Relaxed structures from a DFT study of interstitial Na at the extrinsic stacking fault on (111) in GaAs (F-43m)

They can include metastable forms, forms that only their symmetry keeps from distorting, and reference structures, such as a clean host or a free molecule. Many lattices were held, and may come from another functional. Learned potentials proposed many of the starting structures, and made any amorphous part.

A periodic cell with the fault and a point defect at one site (84 As, 84 Ga and 1 Na atoms, charge +1), relaxed in r2SCAN:
169
Lattice="12.0318 -6.9465 0 0 13.8931 0 0 0 22.9622" pbc="T T T"
As 6.015 -3.473 2.43
As 10.021 -3.47 2.426
As -0.001 0 2.428
As 4.01 0 2.428
As 8.02 0.001 2.431
As 2.005 3.473 2.428
As 6.021 3.476 2.426
As 10.027 3.473 2.432
As -0.001 6.946 2.43
As 4.011 6.945 2.431
As 8.022 6.948 2.432
As 2.005 10.413 2.426
Ga 8.019 -4.63 3.243
Ga 12.025 -4.627 3.229
Ga 6.016 -1.158 3.24
Ga 10.025 -1.156 3.243
Ga 4.017 2.319 3.229
Ga 8.023 2.317 3.243
Ga 2.005 5.789 3.24
Ga 6.017 5.79 3.243
Ga 10.026 5.789 3.242
Ga 0 9.26 3.243
Ga 4.011 9.26 3.242
Ga 2.005 12.728 3.229
As 8.018 -4.629 5.7
As 12.016 -4.622 5.686
As 6.019 -1.16 5.697
As 10.024 -1.155 5.7
As 4.026 2.324 5.686
As 8.023 2.317 5.701
As 2.005 5.793 5.697
As 6.018 5.79 5.7
As 10.023 5.787 5.699
As 0 9.258 5.7
As 4.011 9.258 5.699
As 2.005 12.716 5.686
Ga 2.005 1.157 6.409
Ga 4.019 -2.32 6.513
Ga 8.023 -2.316 6.523
Ga 6.023 1.153 6.514
Ga 10.026 1.159 6.524
Ga 0 4.641 6.513
Ga 4.01 4.64 6.514
Ga 8.02 4.631 6.524
Ga 12.025 4.626 6.514
Ga 2.006 8.106 6.523
Ga 6.016 8.104 6.523
Ga 10.019 8.101 6.514
As 2.004 1.158 8.879
As 8.018 -2.313 8.996
As 12.024 -2.291 8.987
As 6.04 1.152 8.988
As 10.025 1.158 8.997
As 8.024 4.634 8.997
As 12.013 4.612 8.988
As 4.017 4.655 8.988
As 2.004 8.1 8.996
As 6.015 8.105 8.997
As 10 8.099 8.988
As 4.029 11.559 8.987
Ga 8.008 -4.623 9.821
Ga 11.971 -4.596 9.774
Ga 6.016 -1.158 9.823
Ga 10.013 -1.151 9.821
Ga 4.067 2.348 9.775
Ga 8.032 2.324 9.821
Ga 2.005 5.79 9.823
Ga 6.027 5.796 9.821
Ga 10.025 5.789 9.823
Ga -0.001 9.247 9.821
Ga 4.008 9.248 9.82
Ga 2.004 12.666 9.774
Na 1.997 1.153 11.459
As 11.93 -4.573 12.317
As 6.037 -1.17 12.277
As 10.017 -1.139 12.276
As 8.039 2.315 12.277
As 12.019 2.3 12.276
As 4.106 2.371 12.315
As 2.004 5.814 12.277
As 6.023 5.807 12.276
As 10.003 5.777 12.278
As 4.021 9.246 12.275
As 8 9.261 12.276
As 2.004 12.618 12.316
Ga 9.931 -3.419 13.148
Ga 8.022 0.011 13.119
Ga 12.021 -0.004 13.119
Ga 6.106 3.527 13.148
Ga 10.032 3.468 13.12
Ga 4.018 6.943 13.119
Ga 8.018 6.957 13.12
Ga 2.004 10.311 13.148
Ga 6.006 10.414 13.118
Ga 4.065 -0.033 13.152
Ga 2.003 3.537 13.153
Ga 11.974 6.913 13.154
As 10.013 -3.465 15.599
As 4.015 -0.003 15.601
As 8.02 0.005 15.583
As 12.029 -0.002 15.582
As 2.004 3.479 15.601
As 6.028 3.481 15.599
As 10.029 3.474 15.583
As 4.012 6.944 15.582
As 12.025 6.944 15.602
As 8.021 6.951 15.583
As 2.005 10.404 15.599
As 6.012 10.42 15.582
Ga 12.024 -4.627 16.405
Ga 6.024 -1.162 16.412
Ga 10.023 -1.148 16.413
Ga 4.017 2.319 16.404
Ga 8.03 2.315 16.413
Ga 12.026 2.309 16.413
Ga 2.005 5.798 16.412
Ga 6.019 5.798 16.413
Ga 10.017 5.785 16.414
Ga 4.016 9.255 16.412
Ga 8.012 9.262 16.413
Ga 2.005 12.727 16.403
As 12.028 -4.63 18.854
As 6.017 -1.158 18.859
As 10.025 -1.154 18.86
As 4.012 2.317 18.853
As 8.023 2.316 18.861
As 12.03 2.313 18.86
As 2.004 5.791 18.858
As 6.016 5.792 18.861
As 10.024 5.788 18.861
As 4.011 9.26 18.859
As 8.017 9.263 18.86
As 2.004 12.733 18.853
Ga 10.023 -5.788 19.671
Ga 4.011 -2.316 19.67
Ga 8.021 -2.314 19.674
Ga 2.005 1.158 19.665
Ga 6.017 1.158 19.671
Ga 10.026 1.159 19.679
Ga -0.001 4.632 19.671
Ga 4.01 4.633 19.671
Ga 8.02 4.632 19.675
Ga 12.03 4.629 19.671
Ga 2.005 8.105 19.674
Ga 6.015 8.105 19.679
As 10.025 -5.788 22.123
As 4.009 -2.315 22.122
As 8.019 -2.314 22.124
As 2.005 1.158 22.119
As 6.015 1.159 22.123
As 10.026 1.159 22.129
As -0.001 4.631 22.123
As 4.01 4.631 22.123
As 8.022 4.633 22.126
As 2.005 8.103 22.124
As 6.015 8.105 22.129
As 0 11.578 22.123
Ga 6.015 -3.472 22.938
Ga 10.024 -3.471 22.935
Ga 0 0.001 22.934
Ga 4.01 0.001 22.935
Ga 8.02 0.001 22.939
Ga 2.005 3.473 22.935
Ga 6.017 3.475 22.934
Ga 10.027 3.475 22.94
Ga 0 6.946 22.938
Ga 4.01 6.946 22.939
Ga 8.021 6.948 22.94
Ga 2.005 10.418 22.935

A periodic cell with the fault and a point defect at one site (84 As, 84 Ga and 1 Na atoms, charge +1), relaxed in r2SCAN:
169
Lattice="12.0318 -6.9465 0 0 13.8931 0 0 0 22.9622" pbc="T T T"
Na 4.02 2.322 0.801
As 10.022 -3.471 2.442
As 8.023 -0.001 2.44
As 12.028 0.003 2.441
As 10.031 3.476 2.442
As 4.01 6.95 2.44
As 12.03 6.946 2.439
As 8.025 6.95 2.442
As 2.005 10.416 2.442
As 6.016 10.416 2.442
As 4.011 -0.02 2.451
As 1.987 3.485 2.451
As 6.037 3.487 2.452
Ga 8.021 -4.63 3.268
Ga 12.018 -4.637 3.268
Ga 6.029 -1.166 3.269
Ga 10.027 -1.157 3.266
Ga 8.037 2.309 3.269
Ga 2.004 5.806 3.268
Ga 6.017 5.807 3.269
Ga 10.027 5.79 3.266
Ga 0.001 9.263 3.268
Ga 4.011 9.263 3.266
Ga 1.992 12.727 3.268
Ga 4.011 2.317 3.445
As 8.021 -4.631 5.718
As 12.026 -4.63 5.719
As 6.017 -1.163 5.719
As 10.026 -1.158 5.716
As 8.027 2.317 5.719
As 2.001 5.793 5.719
As 6.02 5.793 5.719
As 10.026 5.789 5.717
As 0 9.263 5.718
As 4.01 9.263 5.716
As 2.003 12.73 5.719
As 4.011 2.316 5.834
Ga 8.025 -2.318 6.545
Ga 12.03 -2.314 6.545
Ga 10.031 1.156 6.545
Ga 8.023 4.633 6.546
Ga 12.028 4.629 6.545
Ga 2.005 8.109 6.544
Ga 6.016 8.109 6.545
Ga 10.023 8.103 6.545
Ga 4.01 11.576 6.546
Ga 1.974 1.14 6.567
Ga 6.048 1.14 6.566
Ga 4.011 4.668 6.566
As 4.01 -2.316 9.01
As 8.022 -2.317 9.009
As 1.998 1.154 9.025
As 6.022 1.154 9.025
As 10.028 1.156 9.009
As -0.001 4.631 9.009
As 4.01 4.638 9.025
As 8.02 4.631 9.01
As 12.03 4.63 9.009
As 2.004 8.106 9.009
As 6.015 8.106 9.009
As 10.024 8.103 9.009
Ga 8.02 -4.632 9.827
Ga 12.024 -4.629 9.832
Ga 6.016 -1.164 9.832
Ga 10.025 -1.159 9.827
Ga 4.01 2.315 9.827
Ga 8.027 2.317 9.832
Ga 1.999 5.792 9.832
Ga 6.02 5.793 9.832
Ga 10.025 5.788 9.828
Ga -0.001 9.262 9.827
Ga 4.009 9.262 9.827
Ga 2.003 12.728 9.832
As 8.02 -4.631 12.278
As 12.029 -4.63 12.281
As 6.014 -1.161 12.28
As 10.025 -1.158 12.278
As 4.01 2.315 12.278
As 8.022 2.317 12.28
As 12.03 2.315 12.278
As 2.001 5.789 12.28
As 6.017 5.789 12.28
As 10.026 5.789 12.278
As 4.009 9.262 12.278
As 2.004 12.732 12.281
Ga 10.023 -3.473 13.098
Ga -0.001 0 13.094
Ga 4.009 -0.001 13.096
Ga 8.019 -0.001 13.093
Ga 12.028 0.001 13.099
Ga 2.003 3.473 13.096
Ga 6.015 3.473 13.096
Ga 10.027 3.474 13.098
Ga 4.009 6.945 13.093
Ga 8.021 6.947 13.098
Ga 2.003 10.417 13.098
Ga 6.014 10.417 13.099
As 10.024 -3.473 15.567
As 0.002 0.002 15.562
As 4.01 0 15.566
As 8.017 0.001 15.561
As 12.029 0.001 15.568
As 2.004 3.473 15.566
As 6.015 3.473 15.566
As 10.027 3.474 15.567
As 4.009 6.943 15.561
As 8.022 6.947 15.567
As 2.004 10.418 15.567
As 6.015 10.418 15.568
Ga 8.02 -4.631 16.382
Ga 2.004 -1.158 16.377
Ga 6.015 -1.159 16.377
Ga 10.02 -1.155 16.374
Ga -0.001 2.316 16.377
Ga 4.01 2.316 16.378
Ga 8.021 2.316 16.377
Ga 2.004 5.789 16.377
Ga 6.015 5.789 16.377
Ga 10.031 5.792 16.374
Ga -0.001 9.262 16.382
Ga 4.01 9.256 16.374
As 8.02 -4.63 18.84
As 12.029 -4.632 18.835
As 6.018 -1.159 18.835
As 10.013 -1.15 18.829
As 4.011 2.316 18.838
As 8.023 2.315 18.835
As 2.004 5.792 18.835
As 6.015 5.792 18.835
As 10.039 5.797 18.829
As 4.01 9.248 18.829
As 0 9.263 18.84
As 2.002 12.735 18.836
Ga 12.021 -2.309 19.614
Ga 2.005 1.159 19.642
Ga 6.017 1.157 19.641
Ga 4.01 4.633 19.64
Ga 8.032 4.638 19.613
Ga 4.01 11.566 19.614
Ga 10.024 -5.785 19.654
Ga 8.02 -2.318 19.654
Ga 10.028 1.162 19.654
Ga 2.002 8.105 19.654
Ga 6.019 8.105 19.654
Ga 0.002 11.575 19.655
As 10.034 -5.778 22.114
As 8.009 -2.313 22.114
As 11.935 -2.258 22.075
As 1.99 1.151 22.104
As 6.034 1.15 22.103
As 10.019 1.168 22.114
As 4.011 4.653 22.103
As 8.121 4.69 22.074
As 2.001 8.095 22.114
As 6.02 8.094 22.114
As 4.011 11.468 22.076
As 0.012 11.581 22.115
Ga 4.011 -0.172 22.88
Ga 8.032 -0.005 22.95
Ga 1.855 3.563 22.88
Ga 6.172 3.565 22.878
Ga 12.023 6.943 22.949
Ga 4.01 6.961 22.95
Ga 9.993 -3.478 22.953
Ga 12.021 0.034 22.952
Ga 10.062 3.468 22.954
Ga 8.033 6.982 22.954
Ga 1.984 10.396 22.953
Ga 6.038 10.395 22.953

A periodic cell with the fault and a point defect at one site (84 As, 84 Ga and 1 Na atoms, charge +1), relaxed in r2SCAN:
169
Lattice="12.0318 -6.9465 0 0 13.8931 0 0 0 22.9622" pbc="T T T"
Na 2 1.153 1.612
As 10.006 -3.462 2.434
As 8.04 0 2.433
As 12.021 0.015 2.432
As 6.036 3.484 2.434
As 10.018 3.455 2.433
As 8.002 6.947 2.433
As 4.021 6.961 2.433
As 2.006 10.395 2.434
As 6.024 10.402 2.433
As 4.107 -0.057 2.477
As 2.005 3.584 2.476
As 11.931 6.888 2.477
Ga 11.976 -4.6 3.308
Ga 6.107 -1.212 3.301
Ga 10.034 -1.152 3.27
Ga 4.065 2.347 3.306
Ga 8.022 2.305 3.27
Ga 12.023 2.319 3.27
Ga 9.933 5.734 3.302
Ga 6.008 5.794 3.27
Ga 2.005 5.894 3.3
Ga 4.02 9.265 3.27
Ga 8.02 9.252 3.27
Ga 2.004 12.67 3.308
As 8.02 -4.631 5.72
As 12.026 -4.628 5.743
As 6.025 -1.163 5.739
As 10.026 -1.156 5.72
As 4.017 2.319 5.742
As 8.023 2.316 5.719
As 2.005 5.799 5.738
As 6.017 5.79 5.72
As 10.017 5.783 5.739
As -0.001 9.26 5.719
As 4.012 9.26 5.719
As 2.006 12.728 5.742
Ga 2.006 1.158 6.548
Ga 10.027 1.158 6.547
Ga 6.017 8.104 6.548
Ga 8.031 -2.32 6.558
Ga 12.027 -2.305 6.554
Ga 6.028 1.157 6.554
Ga 4.015 4.641 6.553
Ga 8.012 4.626 6.559
Ga 12.026 4.622 6.554
Ga 2.006 8.114 6.558
Ga 10.016 8.103 6.554
Ga 4.018 11.568 6.554
As 4.013 -2.316 9.016
As 8.025 -2.317 9.018
As 2.005 1.158 9.011
As 6.017 1.157 9.016
As 10.026 1.158 9.01
As 0 4.634 9.016
As 4.01 4.634 9.015
As 8.016 4.629 9.019
As 12.029 4.631 9.015
As 2.005 8.11 9.018
As 6.016 8.105 9.011
As 10.024 8.103 9.016
Ga 12.031 -4.63 9.829
Ga 2.005 -1.158 9.829
Ga 6.018 -1.159 9.832
Ga 10.027 -1.155 9.833
Ga 4.01 2.317 9.829
Ga 8.022 2.314 9.833
Ga 12.029 2.316 9.833
Ga 2.005 5.793 9.832
Ga 6.014 5.792 9.833
Ga 10.023 5.787 9.832
Ga 4.012 9.262 9.833
Ga 8.019 9.26 9.833
As 8.019 -4.63 12.281
As 2.005 -1.156 12.279
As 6.017 -1.157 12.28
As 10.026 -1.154 12.281
As -0.001 2.317 12.278
As 4.011 2.318 12.278
As 8.022 2.316 12.281
As 12.03 2.317 12.28
As 2.005 5.792 12.28
As 6.015 5.792 12.281
As 10.025 5.79 12.28
As 4.012 9.263 12.28
Ga 12.03 -6.946 13.097
Ga 6.015 -3.472 13.101
Ga 10.024 -3.471 13.094
Ga 4.011 0.001 13.096
Ga 8.02 0.001 13.1
Ga 2.004 3.476 13.096
Ga 6.017 3.476 13.095
Ga 10.026 3.475 13.1
Ga -0.001 6.948 13.1
Ga 4.01 6.948 13.1
Ga 8.02 6.948 13.1
Ga 2.004 10.419 13.094
As 12.03 -6.945 15.565
As 6.014 -3.471 15.568
As 10.02 -3.468 15.561
As 4.011 0.001 15.565
As 8.02 0.003 15.568
As 2.005 3.476 15.565
As 6.021 3.478 15.562
As 10.027 3.475 15.568
As -0.001 6.948 15.568
As 4.01 6.948 15.568
As 8.021 6.949 15.568
As 2.005 10.415 15.561
Ga 8.019 -4.628 16.381
Ga 12.025 -4.625 16.367
Ga 6.016 -1.156 16.381
Ga 10.025 -1.155 16.381
Ga 4.017 2.321 16.367
Ga 8.022 2.318 16.381
Ga 2.005 5.792 16.381
Ga 6.017 5.792 16.381
Ga 10.025 5.79 16.381
Ga -0.001 9.262 16.381
Ga 4.011 9.262 16.381
Ga 2.005 12.73 16.367
As 8.017 -4.628 18.838
As 12.016 -4.621 18.823
As 6.019 -1.158 18.839
As 10.023 -1.154 18.837
As 4.026 2.326 18.823
As 8.024 2.319 18.837
As 2.005 5.793 18.838
As 6.019 5.792 18.837
As 10.024 5.788 18.839
As -0.001 9.258 18.837
As 4.011 9.259 18.837
As 2.005 12.717 18.823
Ga 2.005 1.158 19.541
Ga 4.017 -2.32 19.645
Ga 12.03 -2.306 19.645
Ga 6.024 1.156 19.645
Ga 4.012 4.64 19.645
Ga 12.026 4.626 19.644
Ga 10.018 8.103 19.645
Ga 8.024 -2.315 19.655
Ga 10.026 1.159 19.655
Ga 8.02 4.632 19.655
Ga 2.006 8.108 19.655
Ga 6.016 8.105 19.655
As 2.005 1.157 21.997
As 8.024 -2.317 22.115
As 12.015 -2.299 22.105
As 6.04 1.164 22.105
As 10.026 1.158 22.115
As 4.028 4.648 22.105
As 8.018 4.63 22.115
As 12.026 4.606 22.105
As 2.005 8.107 22.115
As 6.015 8.104 22.115
As 10.002 8.111 22.105
As 4.017 11.553 22.105
Ga 6.028 -3.479 22.936
Ga 10.026 -3.473 22.939
Ga 4.069 -0.033 22.892
Ga 8.033 -0.007 22.937
Ga 2.006 3.539 22.892
Ga 6.017 3.474 22.938
Ga 10.014 3.467 22.937
Ga 8.01 6.94 22.937
Ga 11.972 6.912 22.891
Ga 0 6.959 22.936
Ga 4.01 6.96 22.937
Ga 2.006 10.418 22.939

A periodic cell with the fault and a point defect at one site (84 As, 84 Ga and 1 Na atoms, charge +1), relaxed in r2SCAN:
169
Lattice="12.0318 -6.9465 0 0 13.8931 0 0 0 22.9622" pbc="T T T"
As 12.03 -6.946 2.435
As 6.015 -3.473 2.429
As 10.024 -3.473 2.432
As 4.009 0.001 2.432
As 8.02 0 2.42
As 12.03 0.002 2.429
As 2.004 3.474 2.432
As 6.013 3.473 2.429
As 10.025 3.473 2.432
As 4.009 6.947 2.42
As 8.019 6.947 2.432
As 2.003 10.42 2.432
Ga 8.019 -4.63 3.243
Ga 12.03 -4.629 3.244
Ga 2.005 -1.158 3.244
Ga 6.018 -1.156 3.235
Ga 10.023 -1.154 3.235
Ga 4.01 2.317 3.243
Ga 8.019 2.313 3.235
Ga 12.03 2.315 3.243
Ga 2.007 5.792 3.235
Ga 6.011 5.79 3.235
Ga 10.024 5.789 3.244
Ga 4.01 9.259 3.235
As 8.017 -4.629 5.701
As 2.005 -1.158 5.705
As 6.025 -1.155 5.692
As 10.019 -1.151 5.692
As -0.001 2.316 5.705
As 4.014 2.318 5.7
As 8.019 2.306 5.692
As 2.012 5.795 5.692
As 6.006 5.792 5.692
As 10.025 5.788 5.705
As 0 9.258 5.7
As 4.012 9.253 5.692
Ga 10.02 -5.785 6.513
Ga 4.022 -2.322 6.483
Ga 8.024 -2.315 6.523
Ga 2.011 1.161 6.512
Ga 6.015 1.155 6.522
Ga 10.025 1.16 6.522
Ga 0 4.645 6.483
Ga 4.008 4.631 6.522
Ga 8.009 4.624 6.483
Ga 2.007 8.107 6.522
Ga 6.017 8.102 6.523
Ga 0 11.57 6.512
As 10.01 -5.78 8.989
As 4.11 -2.373 8.958
As 8.033 -2.318 8.996
As 6.009 1.148 8.996
As 2.023 1.167 8.988
As 10.022 1.168 8.996
As 3.999 4.629 8.996
As 7.923 4.573 8.958
As 0.001 4.744 8.958
As 2.01 8.114 8.996
As 6.023 8.094 8.996
As 0 11.557 8.988
Ga 8.01 -4.626 9.834
Ga 6.05 -1.152 9.836
Ga 10.003 -1.133 9.836
Ga 4.021 2.321 9.834
Ga 8.01 2.281 9.836
Ga 0.001 2.493 9.763
Ga 9.872 5.698 9.763
Ga 2.029 5.814 9.836
Ga 5.982 5.795 9.836
Ga 0 9.248 9.834
Ga 4.022 9.228 9.836
Ga 2.16 12.644 9.763
Na 0 0 10.64
As 8.02 -4.632 12.284
As 2.025 -1.17 12.292
As 6.021 -1.161 12.284
As 10.027 -1.153 12.284
As 0 2.337 12.293
As 4.011 2.315 12.283
As 8.016 2.312 12.284
As 2.006 5.794 12.284
As 6.011 5.785 12.284
As 10.007 5.776 12.292
As 0 9.26 12.284
As 4.016 9.259 12.284
Ga 6.016 -3.474 13.113
Ga 10.014 -3.464 13.116
Ga 4.025 0.004 13.116
Ga 8.021 -0.001 13.115
Ga 2.016 3.483 13.116
Ga 6.015 3.472 13.113
Ga 10.023 3.457 13.116
Ga 0 6.946 13.113
Ga 4.01 6.946 13.115
Ga 8.006 6.95 13.116
Ga 2.008 10.403 13.116
Ga 0 13.891 13.291
As 6.015 -3.474 15.577
As 10.021 -3.47 15.581
As 4.015 0.002 15.58
As 8.02 0 15.579
As 2.009 3.477 15.58
As 6.015 3.473 15.577
As 10.025 3.467 15.58
As -0.001 6.947 15.577
As 4.01 6.946 15.579
As 8.015 6.948 15.58
As 2.006 10.414 15.581
As -0.001 0 15.693
Ga 8.018 -4.63 16.404
Ga 2.036 -1.176 16.424
Ga 6.019 -1.16 16.402
Ga 10.026 -1.153 16.402
Ga 4.012 2.317 16.404
Ga 8.016 2.313 16.402
Ga -0.001 2.352 16.424
Ga 2.004 5.793 16.402
Ga 6.011 5.786 16.402
Ga 9.994 5.77 16.424
Ga -0.001 9.259 16.404
Ga 4.014 9.26 16.402
As 8.018 -4.631 18.853
As 12.03 -4.624 18.869
As 2.01 -1.161 18.869
As 6.015 -1.159 18.853
As 10.025 -1.156 18.853
As 4.009 2.316 18.853
As 8.018 2.315 18.853
As 12.03 2.315 18.853
As 2.003 5.79 18.853
As 6.013 5.788 18.853
As 10.018 5.785 18.869
As 4.01 9.262 18.853
Ga 10.021 -5.787 19.672
Ga 4.016 -2.32 19.677
Ga 8.021 -2.315 19.668
Ga 12.03 -2.307 19.677
Ga 2.007 1.16 19.672
Ga 6.014 1.157 19.668
Ga 10.024 1.159 19.668
Ga 4.007 4.632 19.668
Ga 8.012 4.627 19.677
Ga 12.03 4.628 19.672
Ga 2.005 8.106 19.668
Ga 6.014 8.103 19.668
As 10.024 -5.788 22.126
As 4.01 -2.316 22.128
As 8.02 -2.316 22.121
As 12.029 -2.313 22.128
As 2.003 1.158 22.126
As 6.012 1.158 22.121
As 10.024 1.16 22.121
As 4.007 4.631 22.121
As 8.017 4.63 22.128
As 12.029 4.631 22.126
As 2.003 8.106 22.121
As 6.015 8.105 22.121
Ga 12.03 -6.946 22.939
Ga 6.016 -3.474 22.936
Ga 10.024 -3.472 22.938
Ga 4.009 0.001 22.938
Ga 8.019 0.001 22.929
Ga 12.03 0.004 22.936
Ga 2.003 3.474 22.938
Ga 6.011 3.473 22.936
Ga 10.024 3.473 22.938
Ga 4.008 6.947 22.93
Ga 8.018 6.947 22.939
Ga 2.003 10.42 22.938

A periodic cell with the fault and a point defect at one site (84 As, 84 Ga and 1 Na atoms, charge +1), relaxed in r2SCAN:
169
Lattice="12.0318 -6.9465 0 0 13.8931 0 0 0 22.9622" pbc="T T T"
As 10.026 -3.48 2.436
As 4.01 -0.005 2.439
As 8.021 -0.005 2.437
As 2.004 3.467 2.437
As 6.015 3.468 2.436
As 10.026 3.466 2.436
As 0 6.94 2.438
As 4.01 6.941 2.437
As 8.019 6.94 2.438
As 12.03 6.941 2.436
As 2.006 10.414 2.437
As 6.014 10.414 2.436
Ga 6.016 -1.163 3.249
Ga 10.026 -1.165 3.249
Ga 10.026 5.782 3.249
Ga 0.001 9.257 3.249
Ga 8.02 9.257 3.249
Ga 2.004 12.73 3.249
Ga -0.001 2.31 3.252
Ga 4.01 2.311 3.251
Ga 8.02 2.31 3.252
Ga 2.006 5.782 3.251
Ga 6.015 5.783 3.251
Ga 4.01 9.256 3.252
As 12.03 -4.639 5.708
As 6.017 -1.163 5.704
As 10.026 -1.167 5.704
As 4.01 2.31 5.707
As 8.022 2.308 5.708
As 2.005 5.782 5.707
As 6.014 5.782 5.706
As 10.025 5.78 5.704
As 0.002 9.256 5.704
As 4.01 9.257 5.709
As 8.018 9.257 5.704
As 2.003 12.73 5.705
Ga 8.021 -2.322 6.525
Ga 10.031 1.148 6.518
Ga 2.006 1.152 6.525
Ga 6.015 1.151 6.524
Ga 0.001 4.624 6.524
Ga 4.01 4.625 6.525
Ga 8.02 4.625 6.524
Ga 2.005 8.097 6.525
Ga 6.016 8.096 6.524
Ga 10.021 8.095 6.518
Ga 0 11.57 6.524
Ga 4.01 11.577 6.518
As 4.01 -2.309 8.989
As 8.021 -2.322 8.998
As 10.038 1.145 8.988
As 2.007 1.15 8.999
As 6.013 1.151 8.998
As 0 4.627 8.999
As 4.01 4.624 9
As 8.02 4.627 8.999
As 2.004 8.096 8.999
As 6.018 8.096 8.999
As 10.015 8.091 8.989
As 0 11.571 8.998
Ga 12.021 -4.644 9.78
Ga 6.018 -1.164 9.815
Ga 10.025 -1.167 9.815
Ga 4.01 2.312 9.815
Ga 8.031 2.303 9.778
Ga 2.008 5.78 9.816
Ga 6.012 5.78 9.816
Ga 10.027 5.779 9.815
Ga 0.002 9.258 9.815
Ga 4.01 9.267 9.779
Ga 8.019 9.258 9.815
Ga 2.002 12.729 9.815
As 11.954 -4.683 12.236
As 8.104 2.262 12.235
As 4.012 9.347 12.236
As 2.003 -1.152 12.272
As 6.02 -1.152 12.272
As 10.037 -1.173 12.272
As 4.013 2.31 12.281
As 2.008 5.782 12.282
As 6.016 5.781 12.282
As 10.018 5.774 12.272
As 0.013 9.253 12.272
As 8.011 9.253 12.272
Ga 6.032 -3.457 13.107
Ga 10 -3.477 13.108
Ga 4.011 -0.009 13.107
Ga 8.034 -0.033 13.108
Ga 1.879 3.393 13.052
Ga 6.148 3.39 13.051
Ga 10.056 3.469 13.108
Ga -0.001 6.941 13.108
Ga 8.023 6.941 13.108
Ga 12.02 6.915 13.108
Ga 4.011 7.087 13.052
Ga 1.991 10.436 13.108
Na 4.022 4.622 14.254
As 6.024 -3.469 15.574
As 10.016 -3.479 15.575
As 4.011 -0.018 15.574
As 8.028 -0.018 15.575
As 12.023 0 15.574
As 1.947 3.433 15.593
As 6.081 3.43 15.594
As 10.04 3.468 15.575
As 8.033 6.947 15.574
As 12.027 6.93 15.574
As 4.012 7.011 15.594
As 2 10.424 15.575
Ga 11.975 -4.67 16.43
Ga 6.021 -1.16 16.408
Ga 10.03 -1.169 16.409
Ga 4.013 2.279 16.417
Ga 8.084 2.274 16.431
Ga 1.981 5.799 16.416
Ga 6.045 5.798 16.418
Ga 10.026 5.778 16.409
Ga 0.006 9.257 16.409
Ga 4.012 9.324 16.431
Ga 8.018 9.258 16.408
Ga 2.002 12.733 16.408
As 12.025 -4.641 18.871
As 6.017 -1.164 18.857
As 10.026 -1.164 18.857
As 4.01 2.309 18.86
As 8.028 2.306 18.871
As 2.005 5.783 18.86
As 6.016 5.783 18.861
As 10.027 5.782 18.857
As 0 9.257 18.857
As 4.011 9.264 18.871
As 8.021 9.258 18.857
As 2.004 12.729 18.857
Ga 4.01 -2.313 19.684
Ga 8.021 -2.321 19.678
Ga 12.028 -2.321 19.677
Ga 2.004 1.148 19.677
Ga 6.017 1.148 19.678
Ga 10.034 1.148 19.684
Ga 4.01 4.625 19.676
Ga 8.026 4.626 19.678
Ga 2.003 8.102 19.678
Ga 6.019 8.102 19.678
Ga 10.019 8.095 19.683
Ga 0 11.571 19.678
As 8.021 -2.321 22.129
As 2.005 1.152 22.128
As 6.015 1.152 22.129
As 10.028 1.15 22.133
As 0 4.625 22.128
As 4.009 4.626 22.127
As 8.02 4.625 22.129
As 2.005 8.099 22.129
As 6.015 8.099 22.129
As 10.023 8.098 22.132
As -0.001 11.572 22.129
As 4.01 11.575 22.133
Ga 10.026 -3.479 22.945
Ga 4.01 -0.003 22.948
Ga 8.021 -0.005 22.945
Ga 2.004 3.468 22.945
Ga 6.015 3.468 22.944
Ga 10.026 3.467 22.945
Ga 0.001 6.94 22.947
Ga 4.01 6.942 22.945
Ga 8.019 6.94 22.948
Ga 2.005 10.415 22.946
Ga 6.015 10.415 22.945
Ga -0.001 13.888 22.944
